Relaxed structures: P63/mcm Ti5Si3(10-10) on I-43d Bi4Ge3O12(110)

2 cells of Ti5Si3(10-10) on 1 of Bi4Ge3O12(110), with [1-21-3] along [1-1-1]; the film is strained by +2.6% and −0.5% in the plane and −0.2% along its normal. The learned potential PET-MAD placed the film on the substrate, for up to three pairs of terminations. DFT then relaxed up to 6 Å on each side of the interface, with the rest of the substrate held and the rest of the film rigid, and the same atoms of each slab alone.

The strained slab of P63/mcm Ti5Si3(10-10) alone (24 Si and 40 Ti atoms), relaxed in r2SCAN+rVV10:
64
Lattice="9.0655 0 0 -3.0218 8.5471 0 0 0 25.6" pbc="T T F"
Ti 5.68 3.244 7.334
Ti -0.16 4.168 7.333
Ti -0.364 7.517 7.334
Ti 2.862 8.441 7.333
Si 3.837 1.341 7.646
Si 7.727 1.796 7.646
Si 6.859 5.615 7.644
Si 1.683 6.069 7.646
Ti 1.249 1.568 7.768
Ti 2.76 3.705 7.768
Ti 4.271 5.842 7.769
Ti 5.782 7.979 7.769
Si 0.855 3.449 9.51
Si 4.664 3.961 9.51
Si 3.877 7.723 9.51
Si -1.379 8.235 9.51
Ti 5.782 1.568 9.678
Ti 7.293 3.705 9.679
Ti -0.262 5.842 9.678
Ti 1.249 7.979 9.679
Ti -0.309 1.068 10.258
Ti 2.807 2.069 10.258
Ti 2.713 5.341 10.258
Ti 5.829 6.342 10.257
Si 4.378 0.959 11.887
Si 7.185 2.178 11.888
Ti 0.482 3.712 11.942
Ti 5.037 3.699 11.942
Si -1.666 5.233 11.887
Si 1.141 6.451 11.888
Ti -1.007 7.972 11.942
Ti 3.504 7.986 11.942
Ti -0.267 1.029 13.526
Ti 2.763 2.108 13.523
Ti 2.755 5.303 13.526
Ti 5.785 6.381 13.523
Ti 5.781 1.569 14.034
Ti 7.292 3.705 14.035
Ti -0.263 5.843 14.034
Ti 1.248 7.979 14.035
Si 0.813 3.477 14.423
Si 4.706 3.935 14.424
Si 3.835 7.751 14.423
Si -1.338 8.209 14.424
Si 3.847 1.334 15.801
Si 7.713 1.803 15.801
Si 6.869 5.607 15.801
Si 1.669 6.077 15.801
Ti 1.247 1.571 16.18
Ti 2.759 3.705 16.18
Ti 4.269 5.844 16.18
Ti 5.781 7.979 16.18
Ti 5.775 3.178 16.723
Ti -0.256 4.23 16.722
Ti -0.269 7.451 16.723
Ti 2.765 8.503 16.722
Ti 8.142 1.502 18.225
Ti 3.421 1.645 18.226
Ti 2.098 5.775 18.225
Ti 6.443 5.918 18.226
Si 1.182 0.023 18.313
Si 1.316 3.124 18.314
Si 4.203 4.297 18.313
Si 4.338 7.397 18.314

The interface (20 Bi, 15 Ge, 60 O, 24 Si and 40 Ti atoms), relaxed in r2SCAN+rVV10:
159
Lattice="9.0655 0 0 -3.0218 8.5471 0 0 0 44.8" pbc="T T F"
O -0.522 5.05 7.085
Bi 6.123 1.476 7.625
O 4.325 2.734 7.598
O -0.042 2.118 7.97
Ge -0.662 3.753 8.193
Bi 0.481 6.662 8.515
O 6.802 3.193 8.763
O 4.332 8.471 8.901
O 4.68 0.608 9.019
Ge 3.792 2.171 9.146
O 0.114 4.721 9.52
O 2.119 2.22 9.565
O 5.021 5.793 9.625
Bi 0.384 0.941 9.681
O 2.286 6.306 9.687
Ge 3.891 7.072 9.89
O -0.602 7.506 10.179
O 4.424 2.897 10.621
Bi 5.996 4.375 10.851
Bi 1.683 4.272 11.006
O 0.12 2.567 11.262
O 3.914 7.711 11.543
Ge -0.724 6.911 11.841
Bi 5.073 0.734 12.134
O 6.667 6.494 12.076
O 0.231 5.469 12.163
O 6.624 2.236 12.331
O 4.579 4.805 12.532
Ge -0.755 2.137 12.748
O -0.094 8.079 12.988
O -0.094 0.56 13.148
O 2.07 4.037 13.389
Bi 5.039 7.126 13.358
O 3.974 1.998 13.558
Ge 3.777 3.739 13.674
O 2.927 8.455 13.958
O -0.559 3.107 14.198
Bi 2.017 0.704 14.599
Bi 0.507 4.978 14.599
O -2.07 7.381 14.999
O 4.438 4.181 15.239
Ge 2.266 8.013 15.524
O 2.463 6.272 15.639
Bi 6.55 2.853 15.839
O 0.559 8.31 15.808
O -1.605 4.833 16.049
O 1.416 3.806 16.209
Ge -2.266 6.41 16.449
O 6.138 0.467 16.689
O 5.092 6.508 16.849
O 1.605 1.161 17.09
Bi 3.528 4.99 17.059
O 8.114 2.276 17.259
Ge 0.755 2.671 17.375
O 5.485 3.441 17.659
O -1.417 6.919 17.899
Bi 3.013 0 18.3
Bi 7.546 0 18.3
O 3.116 6.919 18.7
O 0.952 3.441 18.94
Ge 5.288 2.671 19.225
O 3.581 2.276 19.34
O 6.138 1.161 19.509
Bi -1.004 4.99 19.54
O 0.559 6.508 19.75
O 1.605 0.467 19.91
Ge 2.244 6.468 20.13
O 5.856 3.821 20.411
O 2.933 4.964 20.667
Bi 2.024 2.957 20.791
O -2.05 6.231 20.933
O 5.198 8.185 21.019
Ge -2.117 7.975 21.129
O 2.129 7.84 21.202
O -0.008 4.267 21.4
Bi 6.577 0.679 21.993
Bi 5.19 5.019 22.091
O 3.69 3.489 22.736
O -1.323 8.298 22.673
O 4.41 0.885 23.027
Ge -0.659 3.823 22.992
O -0.06 2.175 23.113
O 6.675 3.853 23.06
O 3.257 7.336 23.295
Bi 0.913 7.363 23.293
Ge 3.931 2.276 23.944
O 0.041 4.93 24.204
Bi 0.522 0.576 24.478
O 5.55 6.644 24.818
O 2.506 1.857 24.909
O 7.295 0.561 24.967
Ge 3.823 7.304 24.983
O 5.199 2.629 25.101
Bi 2.939 4.859 25.878
Ti 0.21 5.272 26.04
Si 1.382 7.954 26.524
Ti 5.741 5.836 26.567
Si 5.016 2.818 26.741
Ti 7.149 1.054 26.809
Ti 2.496 1.308 26.775
Si 7.511 3.74 26.769
Si -1.065 7.264 26.755
O 4.851 7.713 27.14
Ti 0.213 2.709 28.34
Ti 3.311 7.088 28.263
Ti 3.291 3.751 28.394
Ti -2.781 8.169 28.383
Ti 4.798 1.113 28.661
Ti -1.295 5.465 28.806
Ti 6.256 3.3 28.866
Ti 0.302 7.546 28.864
Si 1.27 5.15 29.159
Si 2.215 1.391 29.281
Si 5.205 5.625 29.257
Si 7.33 0.988 29.382
Si 4.327 3.004 30.625
Si -0.844 3.52 30.61
Si -1.66 7.341 30.632
Si 2.235 7.864 30.603
Ti 0.268 1.163 31.034
Ti 1.746 3.304 31.006
Ti 3.236 5.435 30.968
Ti 4.801 7.554 30.984
Ti 6.299 4.903 31.543
Ti 0.267 5.955 31.525
Ti 3.271 0.598 31.566
Ti 6.276 1.718 31.61
Si 7.917 0.544 33.139
Si 1.655 1.765 33.138
Ti -0.51 3.309 33.139
Ti 4.037 3.269 33.139
Si 1.873 4.817 33.139
Si 4.676 6.039 33.138
Ti -2.007 7.543 33.139
Ti 2.512 7.582 33.139
Ti 3.255 0.63 34.733
Ti 6.315 1.679 34.733
Ti 6.277 4.903 34.733
Ti 0.271 5.952 34.733
Ti 0.252 1.154 35.315
Ti 1.764 3.291 35.313
Ti 3.273 5.428 35.315
Ti 4.786 7.564 35.313
Si 4.379 3.043 35.597
Si -0.851 3.541 35.596
Si -1.665 7.317 35.597
Si 2.171 7.814 35.596
Si 7.387 0.919 37.168
Si 2.187 1.391 37.165
Si 1.343 5.193 37.168
Si 5.208 5.664 37.165
Ti 4.786 1.151 37.347
Ti 6.297 3.292 37.346
Ti -1.258 5.425 37.347
Ti 0.253 7.566 37.346
Ti 0.175 2.813 37.777
Ti 3.351 3.77 37.778
Ti 3.197 7.086 37.777
Ti -2.693 8.043 37.778

The strained slab of P63/mcm Ti5Si3(10-10) alone (24 Si and 40 Ti atoms), relaxed in r2SCAN+rVV10:
64
Lattice="9.0655 0 0 -3.0218 8.5471 0 0 0 25.6" pbc="T T F"
Si 4.897 2.668 7.24
Si -1.356 3.878 7.24
Si -1.146 6.941 7.24
Si 1.665 8.151 7.24
Ti 2.572 1.104 7.349
Ti 7.012 1.168 7.349
Ti 0.969 5.441 7.349
Ti 5.595 5.378 7.349
Ti 0.249 2.746 8.843
Ti 3.292 3.799 8.843
Ti 3.271 7.019 8.843
Ti -2.751 8.073 8.843
Ti 4.792 1.136 9.381
Ti 6.303 3.273 9.384
Ti -1.251 5.409 9.382
Ti 0.26 7.546 9.384
Si 7.396 0.897 9.776
Si 2.188 1.375 9.777
Si 1.353 5.17 9.776
Si 5.21 5.648 9.776
Si 4.367 3.038 11.157
Si -0.825 3.507 11.158
Si -1.677 7.312 11.157
Si 2.196 7.781 11.158
Ti 0.26 1.136 11.541
Ti 1.771 3.273 11.541
Ti 3.281 5.409 11.541
Ti 4.792 7.546 11.541
Ti 3.279 0.602 12.076
Ti 6.306 1.67 12.076
Ti 6.301 4.876 12.076
Ti 0.262 5.943 12.076
Si 7.923 0.526 13.675
Si 1.661 1.747 13.675
Ti -0.503 3.291 13.676
Ti 4.044 3.252 13.675
Si 1.88 4.799 13.675
Si 4.683 6.021 13.675
Ti -2 7.525 13.675
Ti 2.519 7.564 13.676
Ti 3.262 0.612 15.27
Ti 6.322 1.661 15.269
Ti 6.284 4.885 15.27
Ti 0.278 5.934 15.269
Ti 0.258 1.136 15.851
Ti 1.771 3.273 15.85
Ti 3.28 5.41 15.851
Ti 4.793 7.547 15.85
Si 4.386 3.026 16.134
Si -0.844 3.523 16.132
Si -1.658 7.299 16.134
Si 2.178 7.796 16.132
Si 7.394 0.901 17.705
Si 2.193 1.373 17.702
Si 1.35 5.175 17.705
Si 5.215 5.647 17.702
Ti 4.793 1.134 17.884
Ti 6.303 3.274 17.883
Ti -1.251 5.407 17.884
Ti 0.26 7.548 17.883
Ti 0.182 2.795 18.314
Ti 3.358 3.752 18.315
Ti 3.204 7.069 18.314
Ti -2.686 8.026 18.315

The interface (20 Bi, 15 Ge, 60 O, 24 Si and 40 Ti atoms), relaxed in r2SCAN+rVV10:
159
Lattice="9.0655 0 0 -3.0218 8.5471 0 0 0 44.8" pbc="T T F"
O -0.522 5.05 6.777
Bi 6.123 1.476 7.317
O 4.325 2.734 7.29
O -0.042 2.118 7.662
Ge -0.662 3.753 7.885
Bi 0.481 6.662 8.208
O 6.802 3.193 8.456
O 4.332 8.471 8.594
O 4.68 0.608 8.712
Ge 3.792 2.171 8.838
O 0.114 4.721 9.213
O 2.119 2.22 9.258
O 5.021 5.793 9.318
Bi 0.384 0.941 9.373
O 2.286 6.306 9.379
Ge 3.891 7.072 9.583
O -0.602 7.506 9.871
O 4.424 2.897 10.314
Bi 5.996 4.375 10.543
Bi 1.683 4.272 10.698
O 0.12 2.567 10.954
O 3.914 7.711 11.235
Ge -0.724 6.911 11.534
Bi 5.073 0.734 11.827
O 6.667 6.494 11.768
O 0.231 5.469 11.855
O 6.624 2.236 12.023
O 4.579 4.805 12.225
Ge -0.755 2.137 12.441
O -0.094 8.079 12.681
O -0.094 0.56 12.841
O 2.07 4.037 13.082
Bi 5.039 7.126 13.051
O 3.974 1.998 13.251
Ge 3.777 3.739 13.366
O 2.927 8.455 13.651
O -0.559 3.107 13.891
Bi 2.017 0.704 14.291
Bi 0.507 4.978 14.291
O -2.07 7.381 14.692
O 4.438 4.181 14.931
Ge 2.266 8.013 15.216
O 2.463 6.272 15.332
Bi 6.55 2.853 15.532
O 0.559 8.31 15.501
O -1.605 4.833 15.742
O 1.416 3.806 15.901
Ge -2.266 6.41 16.142
O 6.138 0.467 16.382
O 5.092 6.508 16.542
O 1.605 1.161 16.782
Bi 3.528 4.99 16.752
O 8.114 2.276 16.951
Ge 0.755 2.671 17.067
O 5.485 3.441 17.352
O -1.417 6.919 17.592
Bi 3.013 0 17.992
Bi 7.546 0 17.992
O 3.116 6.919 18.393
O 0.952 3.441 18.633
Ge 5.288 2.671 18.918
O 3.581 2.276 19.033
O 6.138 1.161 19.202
Bi -1.004 4.99 19.233
O 0.559 6.508 19.443
O 1.605 0.467 19.602
Ge 2.276 6.408 19.838
O 5.807 3.917 20.017
Bi 1.976 2.816 20.45
O 2.914 4.851 20.353
O 5.229 8.351 20.562
O -2.051 6.245 20.708
Ge -2.128 8.002 20.859
O -0.073 4.175 21.037
O 2.328 7.561 21.165
Bi 6.911 0.83 21.845
Bi 5.049 4.813 21.782
O -1.192 8.501 22.245
O 3.87 3.065 22.555
O 6.513 3.574 22.587
Ge -0.824 3.693 22.573
Bi 0.644 7.255 22.562
O -0.383 1.998 22.719
O 4.642 7.928 23.256
O 4.655 0.392 23.441
O 2.408 6.079 23.678
O -0.348 4.874 23.779
Ge 4.277 2.035 23.904
Ge 3.872 6.763 24.247
Bi 1.451 4.22 24.811
O 5.091 5.633 24.863
O 5.574 2.489 25.023
O 2.97 1.973 25.118
Bi 0.265 0.508 25.167
O 3.557 7.347 25.942
Ti 5.244 6.126 26.703
Ti 2.361 1.791 26.838
Ti 5.424 2.853 26.8
Ti -0.645 7.119 26.943
Ti 6.894 0.222 27.285
Ti -0.619 2.37 27.279
Ti 2.366 6.627 27.351
Ti 0.82 4.521 27.556
Si 7.294 4.704 27.591
Si 3.43 4.285 27.696
Si 4.305 0.401 27.774
Si -2.631 8.513 27.806
Si 6.468 2.113 29.087
Si 1.24 2.535 29.135
Si 4.344 6.89 29.1
Si 0.494 6.488 29.16
Ti 3.858 2.373 29.45
Ti 2.358 0.222 29.514
Ti 5.393 4.49 29.464
Ti -2.119 6.587 29.453
Ti 8.385 0.767 30.049
Ti -0.664 3.968 30.005
Ti 2.36 5.033 30.062
Ti 2.408 8.239 30.058
Si 3.798 0.847 31.626
Ti 1.608 2.34 31.636
Ti 6.152 2.365 31.613
Si 3.982 3.875 31.62
Si 6.804 5.093 31.62
Ti 0.096 6.64 31.639
Ti 4.642 6.616 31.613
Si -2.088 8.136 31.621
Ti 8.42 0.752 33.243
Ti -0.654 3.947 33.245
Ti 2.376 5.026 33.243
Ti 2.368 8.221 33.245
Ti 2.372 0.213 33.754
Ti 3.883 2.349 33.755
Ti 5.394 4.487 33.754
Ti -2.161 6.623 33.755
Si 6.47 2.121 34.142
Si 1.297 2.58 34.144
Si 0.426 6.395 34.142
Si 4.319 6.853 34.144
Si 4.304 0.448 35.52
Si 3.46 4.252 35.521
Si 7.325 4.721 35.52
Si -2.584 8.525 35.521
Ti 6.903 0.215 35.9
Ti -0.65 2.35 35.9
Ti 0.86 4.488 35.9
Ti 2.372 6.623 35.9
Ti 2.366 1.822 36.443
Ti 5.4 2.874 36.442
Ti 5.388 6.095 36.443
Ti -0.644 7.147 36.442
Ti 4.733 0.146 37.945
Ti 0.012 0.289 37.945
Ti -1.311 4.42 37.945
Ti 3.034 4.562 37.945
Si 6.973 1.768 38.034
Si 0.795 2.941 38.033
Si 0.929 6.042 38.034
Si 3.816 7.214 38.033
